Relaxed structures: F-43m SiC(110) on P4/mmm TlAlF4(001)

6 cells of SiC(110) on 6 of TlAlF4(001), with [1-1-2] along [110]; the film is strained by +2.0% and −3.8% in the plane and +0.7% along its normal. The learned potential PET-MAD placed the film on the substrate, for up to three pairs of terminations. DFT then relaxed up to 6 Å on each side of the interface, with the rest of the substrate held and the rest of the film rigid, and the same atoms of each slab alone.

The interface (18 Al, 72 C, 72 F, 72 Si and 18 Tl atoms), relaxed in r2SCAN+rVV10:
252
Lattice="3.623 3.623 0 -10.8689 10.8689 0 0 0 51.2" pbc="T T F"
Tl -3.619 3.625 6.882
Tl -7.242 7.248 6.882
Tl -10.865 10.871 6.882
F 1.804 1.823 7.772
F -1.819 5.446 7.772
F 1.816 5.413 7.773
F -1.807 9.036 7.773
F -5.442 9.069 7.772
F -5.429 12.659 7.773
F 0.002 1.495 9.545
Al -1.81 1.812 9.537
Al 1.813 1.812 9.536
F -1.52 3.623 9.535
F -3.621 5.118 9.545
Al -5.433 5.435 9.537
Al -1.81 5.435 9.536
F 0.002 5.756 9.528
F -5.143 7.246 9.535
F -7.244 8.741 9.545
Al -9.055 9.058 9.537
Al -5.433 9.058 9.536
F -3.621 9.379 9.528
F -8.766 10.869 9.535
F -7.244 13.002 9.528
F 1.514 3.623 9.571
F -2.109 7.246 9.571
F -5.732 10.869 9.571
F -1.814 1.827 11.304
F -1.799 5.423 11.303
F -5.437 5.45 11.304
F -5.422 9.046 11.303
F -9.06 9.073 11.304
F -9.045 12.669 11.303
Tl 0 0 12.673
Tl -3.623 3.623 12.673
Tl 0 3.623 12.673
Tl -7.246 7.246 12.673
Tl -3.623 7.246 12.673
Tl -7.246 10.869 12.673
F -1.812 1.812 14.032
F 1.812 1.811 14.032
F -5.435 5.434 14.032
F -1.812 5.434 14.032
F -9.057 9.057 14.032
F -5.434 9.057 14.032
Al -1.812 1.812 15.804
F 0 1.811 15.804
Al 1.812 1.811 15.804
F -1.812 3.623 15.804
F 1.811 3.623 15.804
Al -5.435 5.434 15.804
F -3.623 5.434 15.804
Al -1.812 5.434 15.804
F 0 5.434 15.804
F -5.434 7.246 15.804
F -1.812 7.246 15.804
Al -9.057 9.057 15.804
F -7.246 9.057 15.804
Al -5.434 9.057 15.804
F -3.623 9.057 15.804
F -9.057 10.869 15.804
F -5.435 10.869 15.804
F -7.246 12.68 15.804
F -1.812 1.812 17.577
F 1.812 1.811 17.577
F -5.435 5.434 17.577
F -1.812 5.434 17.577
F -9.057 9.057 17.577
F -5.434 9.057 17.577
Tl 0 0 18.936
Tl -3.623 3.623 18.936
Tl 0 3.623 18.936
Tl -7.246 7.246 18.936
Tl -3.623 7.246 18.936
Tl -7.246 10.869 18.936
F -8.999 12.511 20.226
F -2.002 2.051 20.314
F -5.478 8.861 20.32
F -9.091 9.193 20.302
F -5.371 5.533 20.352
F -1.74 5.168 20.451
F 2.1 3.654 21.717
F 0.01 2.123 21.826
F -1.511 7.183 21.899
F -5.229 10.842 21.867
Al -1.776 1.829 22.04
Al 1.797 1.859 21.971
F -3.618 8.734 22.006
Al -5.421 9 22.084
Al -1.799 8.987 22.112
F -7.253 9.281 22.051
F -7.266 12.46 22.064
Al -5.443 12.663 22.054
Al -1.759 5.388 22.208
F -3.597 5.645 22.209
F -9.299 10.911 22.213
F 0.079 5.102 22.309
F -5.67 7.182 22.27
F -2.019 3.581 22.419
F 1.706 2.157 23.731
F -1.442 1.518 23.789
F -5.391 9.163 23.835
F -5.441 12.549 23.805
F -1.73 5.639 23.947
F -1.913 8.747 23.858
Tl -7.414 10.834 24.444
Tl -3.667 7.08 24.781
Tl 0.895 3.937 25.125
C -1.155 1.923 27.215
C -1.761 4.979 27.217
C -6.586 7.392 27.223
C -2.328 7.998 27.235
C -7.788 13.419 27.206
Si -0.587 3.621 27.325
C -7.165 10.408 27.269
Si -5.42 6.05 27.404
Si -0.002 0.597 27.464
Si -1.198 6.632 27.453
Si -6.036 9.046 27.471
Si -6.638 12.081 27.491
Si 1.996 2.441 28.736
C 0.647 3.765 28.742
Si -2.816 4.858 28.725
Si 1.404 5.444 28.734
Si -3.41 7.875 28.738
Si -4.019 10.892 28.738
C -4.161 6.197 28.754
C 0.077 6.792 28.773
C -4.754 9.21 28.779
Si -8.249 10.29 28.764
C -9.597 11.619 28.782
C -5.362 12.232 28.794
C -1.176 1.962 30.326
Si -0.419 3.65 30.324
C -1.776 4.987 30.326
Si -5.24 6.069 30.336
Si -1.012 6.669 30.344
C -6.603 7.403 30.334
C -2.374 8.005 30.329
C -7.206 10.421 30.346
C -7.818 13.438 30.327
Si 0.182 0.633 30.355
Si -5.844 9.084 30.351
Si -6.453 12.106 30.361
Si 2.004 2.447 31.882
C 0.646 3.778 31.877
Si -2.818 4.861 31.877
Si 1.403 5.464 31.879
C -4.178 6.196 31.88
C 0.048 6.8 31.885
Si -3.421 7.879 31.88
C -4.782 9.214 31.886
Si -8.255 10.296 31.889
Si -4.025 10.897 31.882
C -9.615 11.628 31.886
C -5.384 12.234 31.89
Si 0.195 0.635 33.434
C -1.163 1.967 33.434
Si -0.408 3.654 33.434
C -1.767 4.986 33.434
Si -5.239 6.069 33.434
Si -1.012 6.673 33.434
C -6.598 7.402 33.434
C -2.371 8.005 33.434
Si -5.843 9.088 33.434
C -7.201 10.421 33.434
Si -6.447 12.107 33.434
C -7.805 13.44 33.434
Si 2.007 2.446 34.984
C 0.648 3.779 34.983
Si -2.824 4.861 34.984
Si 1.403 5.465 34.984
C -4.182 6.194 34.983
C 0.044 6.798 34.983
Si -3.428 7.881 34.984
C -4.786 9.213 34.983
Si -8.258 10.296 34.984
Si -4.031 10.9 34.984
C -9.617 11.628 34.983
C -5.39 12.232 34.983
Si 0.195 0.635 36.533
C -1.163 1.967 36.532
Si -0.408 3.654 36.533
C -1.767 4.986 36.532
Si -5.239 6.069 36.533
Si -1.012 6.673 36.533
C -6.598 7.402 36.532
C -2.371 8.005 36.532
Si -5.843 9.088 36.533
C -7.201 10.421 36.532
Si -6.447 12.107 36.533
C -7.805 13.44 36.532
Si 2.007 2.446 38.082
C 0.648 3.779 38.081
Si -2.824 4.861 38.082
Si 1.403 5.465 38.082
C -4.182 6.194 38.081
C 0.044 6.798 38.081
Si -3.428 7.881 38.082
C -4.786 9.213 38.081
Si -8.258 10.296 38.082
Si -4.031 10.9 38.082
C -9.617 11.628 38.081
C -5.39 12.232 38.081
Si 0.197 0.636 39.63
C -1.161 1.969 39.625
Si -0.407 3.655 39.63
C -1.765 4.988 39.625
Si -5.238 6.071 39.63
Si -1.011 6.675 39.63
C -6.595 7.403 39.625
C -2.369 8.007 39.625
Si -5.841 9.09 39.63
C -7.199 10.422 39.625
Si -6.445 12.109 39.63
C -7.803 13.441 39.625
Si 2.003 2.446 41.154
C 0.644 3.779 41.181
Si -2.828 4.862 41.154
Si 1.399 5.466 41.154
C -4.186 6.194 41.181
C 0.04 6.798 41.181
Si -3.432 7.881 41.154
C -4.79 9.213 41.181
Si -8.262 10.296 41.154
Si -4.035 10.9 41.154
C -9.621 11.629 41.181
C -5.394 12.232 41.181
C -1.141 1.969 42.729
C -1.745 4.988 42.729
C -6.576 7.404 42.729
C -2.349 8.008 42.729
C -7.179 10.423 42.729
C -7.783 13.442 42.729
Si 0.197 0.632 42.768
Si -0.407 3.651 42.768
Si -5.238 6.066 42.768
Si -1.011 6.67 42.768
Si -5.841 9.085 42.768
Si -6.445 12.105 42.768
Si 1.784 2.42 44.029
Si -3.046 4.836 44.029
Si 1.18 5.439 44.029
Si -3.65 7.855 44.029
Si -8.481 10.27 44.029
Si -4.254 10.874 44.029
C 0.679 3.776 44.269
C -4.151 6.191 44.269
C 0.075 6.795 44.269
C -4.755 9.21 44.269
C -9.586 11.626 44.269
C -5.359 12.229 44.269

The strained slab of F-43m SiC(110) alone (72 C and 72 Si atoms), relaxed in r2SCAN+rVV10:
144
Lattice="3.623 3.623 0 -10.8689 10.8689 0 0 0 30.24" pbc="T T F"
C -1.158 1.937 6.584
C -1.762 4.957 6.583
C -6.592 7.372 6.584
C -2.366 7.976 6.583
C -7.196 10.391 6.584
C -7.8 13.411 6.584
Si -0.024 0.586 6.824
Si -0.628 3.605 6.823
Si -5.459 6.019 6.824
Si -1.232 6.623 6.823
Si -6.063 9.039 6.824
Si -6.667 12.058 6.824
Si 1.997 2.425 8.094
C 0.657 3.761 8.134
Si -2.834 4.84 8.093
Si 1.392 5.444 8.094
C -4.174 6.176 8.135
C 0.053 6.781 8.134
Si -3.437 7.859 8.094
C -4.777 9.195 8.136
Si -8.269 10.274 8.094
Si -4.042 10.878 8.095
C -9.608 11.611 8.136
C -5.381 12.215 8.134
Si 0.176 0.619 9.711
C -1.186 1.955 9.689
Si -0.426 3.639 9.71
C -1.79 4.973 9.69
Si -5.257 6.053 9.711
Si -1.03 6.657 9.71
C -6.62 7.388 9.691
C -2.393 7.991 9.69
Si -5.862 9.073 9.711
C -7.224 10.408 9.69
Si -6.465 12.092 9.71
C -7.828 13.426 9.691
Si 1.998 2.434 11.243
C 0.638 3.769 11.248
Si -2.832 4.849 11.243
Si 1.395 5.454 11.243
C -4.193 6.184 11.248
C 0.034 6.788 11.248
Si -3.436 7.869 11.243
C -4.797 9.202 11.248
Si -8.267 10.284 11.243
Si -4.041 10.887 11.244
C -9.627 11.618 11.248
C -5.401 12.222 11.248
Si 0.182 0.624 12.797
C -1.176 1.957 12.797
Si -0.422 3.643 12.797
C -1.78 4.976 12.797
Si -5.252 6.059 12.797
Si -1.026 6.662 12.797
C -6.611 7.391 12.797
C -2.384 7.995 12.797
Si -5.856 9.078 12.797
C -7.215 10.41 12.797
Si -6.46 12.097 12.797
C -7.819 13.429 12.797
Si 1.994 2.436 14.346
C 0.635 3.768 14.346
Si -2.837 4.851 14.346
Si 1.39 5.455 14.346
C -4.196 6.183 14.346
C 0.031 6.787 14.346
Si -3.441 7.87 14.346
C -4.799 9.203 14.346
Si -8.271 10.286 14.346
Si -4.045 10.889 14.346
C -9.63 11.618 14.346
C -5.403 12.222 14.346
Si 0.182 0.624 15.895
C -1.176 1.957 15.895
Si -0.422 3.643 15.895
C -1.78 4.976 15.895
Si -5.252 6.059 15.895
Si -1.026 6.662 15.895
C -6.611 7.391 15.895
C -2.384 7.995 15.895
Si -5.856 9.078 15.895
C -7.215 10.41 15.895
Si -6.46 12.097 15.895
C -7.819 13.429 15.895
Si 1.994 2.436 17.445
C 0.635 3.768 17.444
Si -2.837 4.851 17.445
Si 1.39 5.455 17.445
C -4.196 6.183 17.444
C 0.031 6.787 17.444
Si -3.441 7.87 17.445
C -4.799 9.203 17.444
Si -8.271 10.286 17.445
Si -4.045 10.889 17.445
C -9.63 11.618 17.444
C -5.403 12.222 17.444
Si 0.183 0.626 18.992
C -1.174 1.958 18.988
Si -0.42 3.645 18.992
C -1.778 4.977 18.988
Si -5.251 6.06 18.992
Si -1.024 6.664 18.992
C -6.609 7.393 18.988
C -2.382 7.996 18.988
Si -5.855 9.08 18.992
C -7.213 10.412 18.988
Si -6.459 12.099 18.992
C -7.816 13.431 18.988
Si 1.99 2.436 20.517
C 0.631 3.768 20.543
Si -2.841 4.851 20.517
Si 1.386 5.455 20.517
C -4.2 6.184 20.543
C 0.027 6.788 20.543
Si -3.445 7.871 20.517
C -4.804 9.203 20.543
Si -8.275 10.286 20.517
Si -4.049 10.89 20.517
C -9.634 11.618 20.543
C -5.407 12.222 20.543
Si 0.184 0.621 22.13
C -1.154 1.959 22.092
Si -0.42 3.641 22.13
C -1.758 4.978 22.092
Si -5.251 6.056 22.13
Si -1.024 6.66 22.13
C -6.589 7.393 22.092
C -2.362 7.997 22.092
Si -5.855 9.075 22.13
C -7.193 10.413 22.092
Si -6.458 12.094 22.13
C -7.796 13.432 22.092
Si 1.771 2.41 23.391
Si -3.06 4.825 23.391
Si 1.167 5.429 23.391
Si -3.663 7.844 23.391
Si -8.494 10.26 23.391
Si -4.267 10.864 23.391
C 0.666 3.765 23.632
C -4.165 6.181 23.632
C 0.062 6.785 23.632
C -4.768 9.2 23.632
C -9.599 11.615 23.632
C -5.372 12.219 23.632
